Relaxed point defects in In3Sc3S2Se4 (P-3m1)

Each is one defect in a periodic cell, named by the atoms that it adds and removes. Nearby atoms may have rearranged, and its site needn't be the most stable one. Unless it was free, the lattice is the bulk crystal's, which may come from another functional.

S in place of one Sc atom (In21S15Sc20Se28, charge -1), loosely relaxed in r2SCAN+rVV10:
84
Lattice="-7.6806 -6.6516 0 -9.6008 3.3258 0 -1.9202 3.3258 -22.6215" pbc="T T T"
In -7.687 0.007 -22.608
In -13.451 3.335 -22.576
S -11.505 -2.183 -20.375
S -7.672 -2.132 -20.392
S -9.606 1.123 -20.401
S -5.759 1.132 -20.38
S -13.452 1.153 -20.395
S -11.547 4.485 -20.42
S -7.657 4.473 -20.439
Sc -17.279 -1.042 -19.07
Sc -13.43 -1.065 -19.017
Sc -9.593 -1.063 -18.967
Sc -15.364 2.271 -18.973
Sc -11.519 2.255 -19.03
Sc -7.686 2.264 -19.026
Sc -3.844 2.27 -18.987
Se -9.606 3.424 -17.589
Se -9.588 -3.289 -17.456
Se -15.341 0.032 -17.48
Se -5.801 3.385 -17.458
Se -11.505 0.048 -17.431
Se -7.68 0.071 -17.372
Se -13.427 3.373 -17.439
In -13.416 1.122 -15.253
In -7.872 4.486 -15.208
In -7.674 -2.203 -15.094
In -5.677 1.236 -15.139
In -11.466 4.446 -15.054
In -11.525 -2.262 -15.05
In -9.662 1.391 -15.034
Se -9.615 -0.797 -13.301
Se -13.485 -1.11 -12.902
Se -5.694 -1.075 -12.874
Se -11.554 2.309 -12.757
Se -7.654 2.301 -12.844
Se -17.412 -1.082 -12.718
Se -3.721 2.253 -12.718
Sc -11.492 -0.002 -11.457
Sc -7.698 0.002 -11.468
Sc -13.428 -3.322 -11.292
S -9.609 -3.319 -11.306
Sc -15.382 -0.008 -11.339
Sc -3.827 -0.007 -11.162
Sc -9.633 3.335 -11.175
Se -7.805 -2.255 -9.906
Se -11.39 -2.246 -9.915
Se -9.571 1.019 -9.878
Se -13.472 1.02 -9.787
Se -5.83 1.074 -9.756
Se -15.318 -2.217 -9.727
Se -1.91 0.798 -9.332
In -7.675 -4.395 -7.585
In -9.661 -1.116 -7.565
In -11.462 1.932 -7.605
In -5.842 -1.232 -7.488
In -3.848 2.199 -7.533
In -13.253 -1.159 -7.386
In -7.714 2.198 -7.385
Se -3.841 -0.072 -5.259
Se -9.62 -3.363 -5.175
Se -5.721 -3.386 -5.171
Se -7.692 -0.048 -5.19
Se -9.618 3.274 -5.197
Se -13.464 -3.361 -5.148
Se -11.519 -0.097 -5.039
Sc -5.754 1.049 -3.654
Sc -1.93 1.061 -3.665
Sc -15.377 -2.262 -3.61
Sc -11.526 -2.282 -3.557
Sc -7.683 -2.269 -3.643
Sc -3.837 -2.263 -3.6
Sc -9.602 1.068 -3.6
S -7.701 -4.468 -2.255
S -5.767 -1.136 -2.25
S -11.527 -4.518 -2.239
S -9.576 -1.162 -2.207
S -13.469 -1.146 -2.19
S -1.911 -1.125 -2.229
S -7.671 2.171 -2.237
In -7.69 -6.64 -0.018
In -13.443 -3.326 -0.001
In -9.595 -3.338 0.001
In -7.675 -0.01 -0.046
In -3.836 -0.005 -0.011

S in place of one Sc atom (In21S15Sc20Se28, charge -3), relaxed in r2SCAN+rVV10:
84
Lattice="-7.6806 -6.6516 0 -9.6008 3.3258 0 -1.9202 3.3258 -22.6215" pbc="T T T"
In -11.505 -0.04 -22.597
In -9.333 3.607 -22.495
In -7.693 -0.089 -22.365
In -5.977 3.146 -22.398
In -15.365 -0.068 -22.27
In -19.084 -0.029 -22.343
S -11.748 -2.499 -20.793
S -9.418 1.494 -20.802
S -17.153 0.991 -20.376
S -5.769 0.997 -20.381
S -13.414 1.077 -20.355
S -11.45 4.401 -20.392
S -7.56 4.501 -20.226
Sc -11.398 2.034 -19.056
Sc -3.781 2.189 -19.122
Sc -13.167 -1.081 -18.964
Sc -15.377 2.15 -18.951
Sc -7.637 2.185 -19.047
Sc -9.586 5.539 -18.937
S -10.716 -0.411 -18.674
Se -13.377 3.313 -17.586
Se -9.543 3.217 -17.473
Se -5.658 3.324 -17.496
Se -9.61 -3.453 -17.399
Se -15.353 -0.051 -17.365
Se -7.565 0.053 -17.373
Se -11.845 0.209 -16.834
In -7.755 -2.204 -15.514
In -5.639 1.095 -15.535
In -11.54 4.342 -15.498
In -7.655 4.393 -15.179
In -11.45 -2.377 -15.115
In -9.476 1.134 -15.094
In -13.57 1.312 -14.732
Se -17.26 -1.133 -12.854
Se -13.418 -1.103 -12.876
Se -9.594 -1.109 -12.81
Se -5.768 -1.093 -12.782
Se -11.511 2.19 -12.785
Se -7.64 2.201 -12.798
Se -3.803 2.183 -12.776
Sc -9.572 -3.345 -11.312
Sc -15.367 -0.014 -11.311
Sc -11.497 -0.013 -11.273
Sc -7.695 0.01 -11.267
Sc -9.562 3.333 -11.301
Sc -5.72 3.299 -11.299
Sc -3.819 0.002 -11.249
Se -15.331 -2.215 -9.76
Se -11.504 -2.23 -9.749
Se -7.664 -2.22 -9.741
Se -13.439 1.085 -9.746
Se -9.589 1.11 -9.717
Se -5.756 1.114 -9.713
Se -1.881 1.104 -9.728
In -11.506 -4.43 -7.452
In -7.67 -4.43 -7.487
In -13.423 -1.103 -7.469
In -5.741 -1.106 -7.463
In -9.608 -1.115 -7.446
In -11.535 2.22 -7.438
In -7.683 2.242 -7.439
Se -13.434 -3.31 -5.267
Se -5.772 -3.315 -5.267
Se -7.703 0.01 -5.289
Se -9.631 3.348 -5.261
Se -9.616 -3.33 -5.246
Se -11.53 0.009 -5.245
Se -3.839 0.009 -5.244
Sc -15.378 -2.199 -3.673
Sc -11.528 -2.229 -3.654
Sc -7.695 -2.218 -3.675
Sc -3.873 -2.207 -3.66
Sc -9.606 1.142 -3.676
Sc -5.775 1.118 -3.671
Sc -9.619 -5.531 -3.626
S -5.821 -1.111 -2.394
S -7.691 2.261 -2.436
S -11.519 -4.44 -2.314
S -7.697 -4.412 -2.33
S -13.424 -1.091 -2.339
S -9.605 -1.072 -2.304
S -1.94 -1.115 -2.286
In -11.512 -0.024 -0.294

S in place of one Sc atom (In21S15Sc20Se28, charge -5), relaxed in r2SCAN+rVV10:
84
Lattice="-7.6806 -6.6516 0 -9.6008 3.3258 0 -1.9202 3.3258 -22.6215" pbc="T T T"
In -19.064 0.016 -22.605
In -15.205 0.001 -22.592
In -7.561 0.035 -22.604
In -13.294 3.326 -22.586
In -5.658 3.376 -22.616
S -11.473 -2.201 -20.451
S -17.199 1.103 -20.454
S -9.564 1.128 -20.467
S -5.68 1.11 -20.47
S -13.393 1.114 -20.39
S -11.446 4.453 -20.427
S -7.613 4.471 -20.412
Sc -9.545 -1.104 -19.079
Sc -7.628 2.23 -19.067
Sc -3.786 2.235 -19.057
Sc -17.23 -1.095 -19.012
Sc -13.386 -1.092 -19.002
Sc -15.32 2.225 -19.027
Sc -11.476 2.252 -19.023
Se -7.657 0.002 -17.618
Se -9.57 -3.313 -17.535
Se -11.447 0.033 -17.534
Se -5.688 3.318 -17.546
Se -13.433 3.364 -17.506
Se -9.541 3.351 -17.548
Se -15.316 0.005 -17.43
In -13.427 1.209 -15.285
In -11.559 -2.149 -15.186
In -7.891 -2.182 -15.032
In -6.417 1.406 -15.038
In -7.82 4.341 -14.956
In -11.634 4.432 -15.016
In -9.658 1.195 -14.902
Se -4.327 2.256 -13.383
Se -17.334 -1.092 -13.203
Se -5.948 -1.032 -13.139
Se -13.549 -1.051 -13.042
Se -9.775 -1.012 -13.009
Se -11.621 2.29 -12.854
Se -8.071 2.36 -12.626
Sc -15.576 0.071 -11.597
Sc -4.022 0.217 -11.623
Sc -7.871 -0.021 -11.452
Sc -5.931 3.4 -11.466
Sc -11.659 0.006 -11.419
Sc -10.098 3.448 -10.824
S -2.364 1.711 -10.646
Se -13.646 1.3 -10.14
Se -7.779 -2.206 -9.982
Se -15.54 -2.073 -9.974
Se -5.894 1.176 -9.935
Se -11.934 -2.057 -9.774
Se -9.714 0.883 -9.794
In -3.447 2.031 -8.221
Se -10.69 3.445 -8.072
In -5.955 -1.148 -8.016
In -9.775 -1.411 -7.944
In -13.781 -1.281 -7.635
In -8.015 2.343 -7.549
In -7.525 -4.127 -7.362
In -12.461 1.513 -7.267
Se -13.259 -3.271 -5.085
Se -7.524 0.019 -5.091
Se -3.625 0.013 -5.057
Se -9.4 -3.33 -5.029
Se -11.301 0.037 -4.998
Se -5.554 -3.277 -4.927
Se -9.36 3.384 -4.935
Sc -11.338 -2.212 -3.563
Sc -5.594 1.14 -3.628
Sc -9.41 -5.514 -3.528
Sc -15.128 -2.175 -3.483
Sc -7.508 -2.169 -3.532
Sc -3.644 -2.164 -3.478
Sc -9.379 1.139 -3.529
S -11.365 -4.416 -2.172
S -7.522 -4.389 -2.069
S -13.223 -1.077 -2.074
S -9.429 -1.084 -2.124
S -5.594 -1.039 -2.124
S -11.332 2.249 -2.077
S -7.463 2.226 -2.111
In -9.517 -3.286 -0.005
In -7.557 0.027 -0.004

S in place of one Sc atom (In21S15Sc20Se28, charge -2, atomic moments summing to 0.6 μB), relaxed in r2SCAN+rVV10:
84
Lattice="-7.6806 -6.6516 0 -9.6008 3.3258 0 -1.9202 3.3258 -22.6215" pbc="T T T"
In -11.517 -0.011 -22.598
In -13.454 3.33 -22.552
In -5.763 3.322 -22.61
S -11.531 -2.196 -20.381
S -7.673 -2.145 -20.405
S -13.459 1.144 -20.386
S -9.628 1.127 -20.427
S -5.756 1.135 -20.375
S -11.57 4.497 -20.434
S -7.655 4.482 -20.439
Sc -17.294 -1.049 -19.073
Sc -13.437 -1.084 -18.996
Sc -9.603 -1.066 -18.991
Sc -15.376 2.271 -18.967
Sc -11.532 2.276 -19.033
Sc -7.698 2.263 -19.033
Sc -3.854 2.272 -18.963
Se -9.611 3.417 -17.602
Se -9.588 -3.283 -17.458
Se -15.354 0.025 -17.474
Se -11.509 0.072 -17.443
Se -7.726 0.057 -17.438
Se -13.439 3.381 -17.421
Se -5.816 3.362 -17.433
In -13.425 1.152 -15.31
In -7.897 4.459 -15.168
In -11.539 -2.228 -15.06
In -7.671 -2.201 -15.063
In -9.603 1.395 -15.046
In -11.415 4.467 -14.996
In -5.812 1.127 -14.926
Se -9.586 -0.788 -13.298
Se -3.934 2.15 -12.985
Se -13.503 -1.104 -12.927
Se -5.751 -1.136 -12.825
Se -11.536 2.323 -12.778
Se -7.715 2.29 -12.801
Se -17.401 -1.075 -12.657
Sc -11.494 -0.011 -11.481
Sc -7.697 -0.033 -11.384
Sc -5.761 3.333 -11.371
S -9.625 -3.311 -11.301
Sc -15.37 -0.01 -11.263
Sc -3.832 0.026 -11.248
Sc -9.628 3.336 -11.155
Se -11.407 -2.252 -9.965
Se -9.591 0.999 -9.855
Se -13.409 1.029 -9.832
Se -5.777 1.134 -9.809
Se -15.302 -2.225 -9.705
Se -7.594 -2.154 -9.642
Se -1.939 0.79 -9.34
In -5.713 -1.127 -7.713
In -7.667 -4.429 -7.575
In -9.713 -1.137 -7.624
In -11.523 1.932 -7.594
In -3.857 2.19 -7.56
In -13.238 -1.127 -7.417
In -7.703 2.171 -7.32
Se -9.614 -3.366 -5.175
Se -5.704 -3.365 -5.198
Se -13.45 -3.348 -5.157
Se -7.681 -0.059 -5.206
Se -3.794 -0.059 -5.186
Se -9.613 3.256 -5.188
Se -11.51 -0.094 -5.022
Sc -7.669 -2.275 -3.665
Sc -5.744 1.056 -3.662
Sc -11.51 -2.282 -3.555
Sc -3.825 -2.263 -3.591
Sc -15.367 -2.241 -3.633
Sc -9.584 1.053 -3.596
Sc -1.917 1.068 -3.639
S -5.768 -1.132 -2.256
S -11.526 -4.51 -2.222
S -7.67 -4.459 -2.247
S -13.466 -1.159 -2.192
S -9.553 -1.171 -2.199
S -1.892 -1.126 -2.205
S -7.661 2.182 -2.242
In -7.664 -0.005 -0.076
In -7.682 -6.645 -0.04
In -13.44 -3.327 0.001
In -5.754 -3.321 -0.006

Se in place of one Sc atom (In21S14Sc20Se29, charge +1), relaxed in r2SCAN+rVV10:
84
Lattice="-7.6806 -6.6516 0 -9.6008 3.3258 0 -1.9202 3.3258 -22.6215" pbc="T T T"
In -9.603 -3.321 -22.615
In -9.614 3.317 -22.617
S -11.517 -2.22 -20.367
S -17.289 1.101 -20.365
S -13.444 1.109 -20.396
S -9.597 1.1 -20.372
S -5.767 1.111 -20.389
S -11.519 4.435 -20.364
S -7.693 4.425 -20.377
Sc -13.445 -1.101 -19.013
Sc -9.6 -1.111 -18.988
Sc -15.36 2.218 -19.014
Sc -11.524 2.211 -19.007
Sc -7.681 2.213 -19.004
Sc -3.842 2.218 -18.994
Sc -9.603 5.54 -18.986
Se -13.447 3.318 -17.452
Se -9.607 -3.327 -17.419
Se -15.356 0.002 -17.444
Se -11.525 0.001 -17.444
Se -7.657 0.013 -17.408
Se -9.603 3.303 -17.405
Se -5.785 3.339 -17.421
In -15.438 -2.164 -15.188
In -11.546 -2.212 -15.171
In -7.675 -2.208 -15.181
In -9.619 1.021 -15.214
In -5.676 1.149 -15.19
In -11.552 4.425 -15.171
In -13.446 1.104 -15.15
Se -17.318 -1.091 -12.864
Se -5.755 -1.102 -12.864
Se -11.521 2.205 -12.854
Se -7.661 2.216 -12.904
Se -13.449 -1.104 -12.848
Se -9.62 -1.142 -12.841
Se -3.808 2.237 -12.839
Se -9.606 -3.327 -11.314
Sc -15.35 -0.007 -11.319
Sc -11.535 0.023 -11.301
Sc -7.674 0.024 -11.327
Sc -3.851 -0.023 -11.301
Sc -9.593 3.307 -11.327
Sc -5.783 3.328 -11.311
Se -15.356 -2.224 -9.779
Se -11.489 -2.237 -9.769
Se -7.72 -2.234 -9.791
Se -9.604 1.121 -9.774
Se -5.773 1.101 -9.764
Se -1.905 1.141 -9.784
Se -13.47 1.106 -9.724
In -7.658 -4.439 -7.458
In -9.573 -1.097 -7.452
In -7.679 2.223 -7.482
In -13.365 -1.163 -7.422
In -5.845 -1.146 -7.44
In -3.85 2.206 -7.447
In -11.504 2.304 -7.427
Se -13.449 -3.332 -5.182
Se -9.596 -3.327 -5.209
Se -5.738 -3.34 -5.211
Se -11.52 0.022 -5.225
Se -7.674 0.009 -5.178
Se -3.866 -0.014 -5.221
Se -9.595 3.325 -5.186
Sc -9.604 -5.544 -3.642
Sc -15.358 -2.223 -3.616
Sc -11.52 -2.215 -3.642
Sc -7.679 -2.217 -3.635
Sc -3.839 -2.216 -3.626
Sc -9.6 1.115 -3.624
Sc -5.762 1.104 -3.612
S -11.513 -4.426 -2.264
S -7.688 -4.431 -2.264
S -9.603 -1.11 -2.265
S -1.925 -1.103 -2.255
S -13.429 -1.099 -2.249
S -5.754 -1.115 -2.24
S -7.682 2.216 -2.236
In -13.441 -3.327 -0.002
In -9.599 -3.329 -0.015
In -5.769 -3.333 0.002
In -11.509 0.008 -0.012
In -3.834 0.006 -0.004

Se in place of one Sc atom (In21S14Sc20Se29, charge -1), relaxed in r2SCAN+rVV10:
84
Lattice="-7.6806 -6.6516 0 -9.6008 3.3258 0 -1.9202 3.3258 -22.6215" pbc="T T T"
In -7.685 0.006 -22.617
In -13.451 3.334 -22.582
S -11.507 -2.183 -20.379
S -7.674 -2.13 -20.398
S -9.612 1.122 -20.415
S -5.756 1.129 -20.383
S -13.453 1.154 -20.396
S -11.551 4.486 -20.43
S -7.655 4.476 -20.444
Sc -17.28 -1.038 -19.081
Sc -13.43 -1.062 -19.018
Sc -9.597 -1.059 -18.975
Sc -15.369 2.267 -18.976
Sc -11.52 2.257 -19.039
Sc -7.686 2.262 -19.043
Sc -3.842 2.269 -18.993
Se -9.601 3.427 -17.608
Se -9.587 -3.286 -17.46
Se -15.346 0.027 -17.481
Se -5.803 3.379 -17.466
Se -11.505 0.056 -17.438
Se -7.688 0.075 -17.39
Se -13.429 3.373 -17.442
In -13.417 1.11 -15.217
In -5.711 1.207 -15.154
In -7.848 4.452 -15.228
In -11.521 -2.238 -15.083
In -7.675 -2.19 -15.113
In -11.449 4.422 -15.125
In -9.662 1.432 -15.028
Se -9.611 -0.761 -13.333
Se -13.472 -1.114 -12.901
Se -5.706 -1.09 -12.866
Se -17.344 -1.116 -12.774
Se -3.792 2.223 -12.787
Se -11.558 2.31 -12.751
Se -7.664 2.291 -12.833
Sc -11.495 -0.009 -11.453
Sc -7.697 -0.003 -11.457
Sc -13.438 -3.322 -11.294
Se -9.606 -3.317 -11.305
Sc -15.369 -0.011 -11.333
Sc -3.829 0.003 -11.174
Sc -9.629 3.334 -11.178
Se -9.568 1.012 -9.881
Se -11.465 -2.206 -9.845
Se -7.73 -2.22 -9.836
Se -13.462 1.033 -9.799
Se -5.822 1.085 -9.764
Se -15.332 -2.218 -9.725
Se -1.91 0.761 -9.306
In -7.681 -4.421 -7.552
In -11.461 1.894 -7.611
In -5.806 -1.204 -7.467
In -9.674 -1.096 -7.491
In -3.848 2.182 -7.519
In -13.287 -1.125 -7.383
In -7.711 2.205 -7.418
Se -9.62 -3.366 -5.168
Se -5.721 -3.375 -5.161
Se -3.833 -0.078 -5.239
Se -7.689 -0.047 -5.187
Se -9.616 3.266 -5.19
Se -13.459 -3.358 -5.149
Se -11.523 -0.098 -5.025
Sc -5.75 1.055 -3.651
Sc -1.925 1.057 -3.656
Sc -15.375 -2.263 -3.611
Sc -7.684 -2.266 -3.635
Sc -3.835 -2.262 -3.583
Sc -9.601 1.065 -3.591
Sc -11.528 -2.283 -3.548
S -7.699 -4.468 -2.252
S -11.526 -4.518 -2.234
S -9.574 -1.163 -2.198
S -13.471 -1.15 -2.184
S -5.768 -1.131 -2.246
S -1.905 -1.124 -2.215
S -7.67 2.171 -2.236
In -7.687 -6.637 -0.015
In -13.442 -3.326 -0.002
In -9.597 -3.338 0.001
In -7.673 -0.008 -0.045
In -3.836 -0.004 -0.006

Se in place of one Sc atom (In21S14Sc20Se29, charge -3), relaxed in r2SCAN+rVV10:
84
Lattice="-7.6806 -6.6516 0 -9.6008 3.3258 0 -1.9202 3.3258 -22.6215" pbc="T T T"
In -11.519 -0.029 -22.588
In -9.32 3.645 -22.522
In -7.678 -0.065 -22.398
In -6.011 3.105 -22.389
In -19.079 -0.014 -22.341
In -15.391 -0.044 -22.253
S -11.776 -2.528 -20.825
S -9.402 1.525 -20.847
S -5.772 0.983 -20.365
S -13.416 1.075 -20.353
S -11.447 4.408 -20.392
S -17.171 1.001 -20.346
S -7.561 4.5 -20.222
Sc -11.402 2.066 -19.065
Sc -3.789 2.181 -19.123
Sc -13.177 -1.088 -18.968
Sc -7.637 2.177 -19.039
Sc -15.377 2.143 -18.934
Sc -9.582 5.54 -18.928
Se -10.574 -0.455 -18.715
Se -13.364 3.307 -17.589
Se -9.541 3.214 -17.477
Se -5.657 3.321 -17.502
Se -9.609 -3.486 -17.376
Se -15.347 -0.059 -17.355
Se -7.512 0.066 -17.311
Se -11.856 0.189 -16.812
In -7.75 -2.219 -15.488
In -5.59 1.112 -15.496
In -11.54 4.319 -15.483
In -7.65 4.383 -15.171
In -11.462 -2.383 -15.12
In -9.491 1.133 -15.091
In -13.566 1.321 -14.751
Se -17.262 -1.136 -12.858
Se -13.42 -1.103 -12.881
Se -9.595 -1.116 -12.815
Se -5.767 -1.093 -12.778
Se -11.513 2.184 -12.779
Se -7.636 2.198 -12.799
Se -3.801 2.183 -12.763
Sc -9.571 -3.349 -11.308
Sc -15.368 -0.018 -11.315
Sc -11.498 -0.019 -11.276
Sc -7.696 0.005 -11.269
Sc -9.565 3.332 -11.302
Sc -5.718 3.303 -11.296
Sc -3.817 0 -11.244
Se -15.333 -2.217 -9.763
Se -11.502 -2.23 -9.748
Se -7.662 -2.222 -9.744
Se -13.442 1.081 -9.748
Se -9.59 1.107 -9.722
Se -5.759 1.113 -9.713
Se -1.879 1.1 -9.722
In -11.509 -4.426 -7.456
In -7.674 -4.428 -7.487
In -13.428 -1.103 -7.473
In -5.744 -1.105 -7.467
In -9.609 -1.116 -7.448
In -11.536 2.22 -7.44
In -7.689 2.248 -7.443
Se -13.436 -3.308 -5.269
Se -5.778 -3.31 -5.269
Se -11.534 0.01 -5.253
Se -7.71 0.014 -5.297
Se -9.64 3.353 -5.264
Se -9.623 -3.33 -5.243
Se -3.841 0.016 -5.246
Sc -15.384 -2.194 -3.68
Sc -11.533 -2.225 -3.654
Sc -7.704 -2.212 -3.68
Sc -3.874 -2.203 -3.667
Sc -9.613 1.145 -3.683
Sc -5.782 1.122 -3.675
Sc -9.624 -5.528 -3.619
S -5.828 -1.11 -2.405
S -7.7 2.266 -2.448
S -11.53 -4.436 -2.313
S -7.697 -4.404 -2.332
S -13.43 -1.086 -2.346
S -9.61 -1.066 -2.303
S -1.944 -1.114 -2.287
In -11.519 -0.017 -0.306

Se in place of one Sc atom (In21S14Sc20Se29, charge -5), loosely relaxed in r2SCAN+rVV10:
84
Lattice="-7.6806 -6.6516 0 -9.6008 3.3258 0 -1.9202 3.3258 -22.6215" pbc="T T T"
In -14.946 -0.23 -22.397
In -6.612 3.248 -22.363
In -9.746 3.495 -22.312
In -11.36 -0.052 -22.236
In -7.805 0.011 -22.242
In -9.631 -3.004 -22.059
S -12.392 -2.313 -20.967
S -16.62 1.057 -20.816
S -13.258 1.199 -20.362
S -5.813 1.213 -20.392
S -9.565 1.459 -20.392
S -11.521 4.56 -20.293
S -7.925 4.614 -20.089
Se -9.761 -2.056 -19.408
Sc -15.313 2.346 -19.084
Sc -3.772 2.608 -19.117
Sc -13.496 -1.002 -19.025
Sc -17.53 -0.614 -18.917
Sc -11.455 2.325 -18.917
Sc -7.717 2.312 -18.898
Se -13.452 3.535 -17.623
Se -7.592 0.086 -17.45
Se -15.402 0.173 -17.434
Se -5.708 3.477 -17.442
Se -11.669 0.163 -17.346
Se -9.567 3.418 -17.294
Se -9.61 -3.628 -16.7
In -9.615 1.065 -15.48
In -5.722 1.074 -15.467
In -13.409 1.405 -15.39
In -11.537 -2.095 -15.237
In -7.665 -2.076 -15.249
In -15.302 -2.106 -15.11
In -11.649 4.133 -15.092
Se -17.28 -1.162 -12.866
Se -7.66 2.182 -12.859
Se -9.593 -1.161 -12.768
Se -13.418 -1.104 -12.756
Se -3.793 2.157 -12.813
Se -5.724 -1.137 -12.723
Se -11.5 2.102 -12.663
Sc -9.579 -3.378 -11.302
Sc -15.344 -0.026 -11.277
Sc -7.654 -0.031 -11.302
Sc -9.568 3.275 -11.303
Sc -5.737 3.287 -11.34
Sc -11.483 -0.07 -11.212
Sc -3.807 -0.046 -11.24
Se -15.333 -2.263 -9.764
Se -11.496 -2.301 -9.718
Se -7.67 -2.26 -9.721
Se -9.542 1.078 -9.701
Se -5.75 1.093 -9.742
Se -1.872 1.079 -9.706
Se -13.433 1.055 -9.646
In -7.631 -4.493 -7.494
In -13.414 -1.177 -7.467
In -9.586 -1.136 -7.471
In -5.749 -1.127 -7.468
In -11.472 2.187 -7.453
In -7.638 2.206 -7.484
In -3.843 2.165 -7.464
Se -9.584 -3.376 -5.32
Se -5.721 -3.38 -5.302
Se -3.795 -0.057 -5.297
Se -11.503 -0.039 -5.27
Se -7.683 -0.01 -5.292
Se -9.553 3.284 -5.253
Se -13.421 -3.35 -5.245
Sc -11.498 -2.272 -3.672
Sc -7.661 -2.269 -3.722
Sc -3.83 -2.262 -3.681
Sc -5.733 1.074 -3.686
Sc -1.878 1.069 -3.672
Sc -15.345 -2.254 -3.624
Sc -9.57 1.092 -3.65
S -5.767 -1.169 -2.479
S -11.45 -4.499 -2.417
S -7.662 -4.443 -2.406
S -9.586 -1.138 -2.37
S -7.631 2.194 -2.358
S -1.925 -1.151 -2.321
S -13.385 -1.136 -2.279
In -11.439 0.097 -0.294

Se in place of one Sc atom (In21S14Sc20Se29, charge -2, atomic moments summing to 0.6 μB), relaxed in r2SCAN+rVV10:
84
Lattice="-7.6806 -6.6516 0 -9.6008 3.3258 0 -1.9202 3.3258 -22.6215" pbc="T T T"
In -11.521 -0.009 -22.593
In -13.453 3.328 -22.554
In -5.762 3.325 -22.602
S -11.538 -2.193 -20.385
S -7.677 -2.142 -20.414
S -13.463 1.148 -20.389
S -9.636 1.134 -20.442
S -5.753 1.139 -20.388
S -11.575 4.502 -20.44
S -7.655 4.488 -20.444
Sc -17.297 -1.041 -19.084
Sc -7.699 2.265 -19.052
Sc -13.44 -1.077 -18.997
Sc -9.61 -1.059 -19.007
Sc -15.383 2.276 -18.977
Sc -11.539 2.281 -19.041
Sc -3.856 2.274 -18.97
Se -9.612 3.424 -17.621
Se -9.591 -3.275 -17.465
Se -15.361 0.03 -17.48
Se -11.511 0.081 -17.452
Se -7.736 0.065 -17.469
Se -13.446 3.386 -17.425
Se -5.818 3.361 -17.441
In -13.428 1.152 -15.294
In -7.864 4.435 -15.217
In -11.544 -2.207 -15.082
In -7.665 -2.162 -15.098
In -11.418 4.458 -15.063
In -9.594 1.442 -15.032
In -5.865 1.092 -14.941
Se -9.589 -0.759 -13.329
Se -3.979 2.137 -13.052
Se -13.494 -1.102 -12.922
Se -5.758 -1.148 -12.811
Se -11.539 2.318 -12.779
Se -7.717 2.276 -12.782
Se -17.335 -1.107 -12.725
Sc -11.497 -0.021 -11.47
Sc -13.442 -3.314 -11.375
Sc -7.702 -0.051 -11.368
Se -9.608 -3.306 -11.305
Sc -15.366 -0.016 -11.253
Sc -3.83 0.038 -11.264
Sc -9.631 3.333 -11.16
Se -11.483 -2.216 -9.883
Se -9.59 0.994 -9.85
Se -13.408 1.043 -9.845
Se -5.772 1.141 -9.823
Se -15.315 -2.23 -9.708
Se -7.541 -2.141 -9.564
Se -1.938 0.767 -9.319
In -5.654 -1.094 -7.683
In -7.662 -4.452 -7.551
In -9.701 -1.133 -7.553
In -11.526 1.893 -7.603
In -3.863 2.155 -7.531
In -13.267 -1.101 -7.409
In -7.698 2.173 -7.334
Se -13.442 -3.352 -5.154
Se -9.612 -3.376 -5.169
Se -5.707 -3.362 -5.187
Se -7.675 -0.063 -5.202
Se -3.785 -0.064 -5.155
Se -9.613 3.247 -5.178
Se -11.51 -0.099 -5.008
Sc -7.67 -2.276 -3.657
Sc -5.74 1.055 -3.652
Sc -3.822 -2.265 -3.575
Sc -15.364 -2.25 -3.634
Sc -9.581 1.048 -3.589
Sc -1.91 1.061 -3.623
Sc -11.506 -2.287 -3.547
S -11.525 -4.511 -2.214
S -7.662 -4.462 -2.243
S -13.467 -1.165 -2.188
S -9.55 -1.174 -2.192
S -5.771 -1.135 -2.244
S -1.884 -1.133 -2.189
S -7.659 2.179 -2.237
In -7.666 -0.002 -0.076
In -7.68 -6.643 -0.041
In -13.441 -3.327 -0.004
In -5.756 -3.323 -0.019
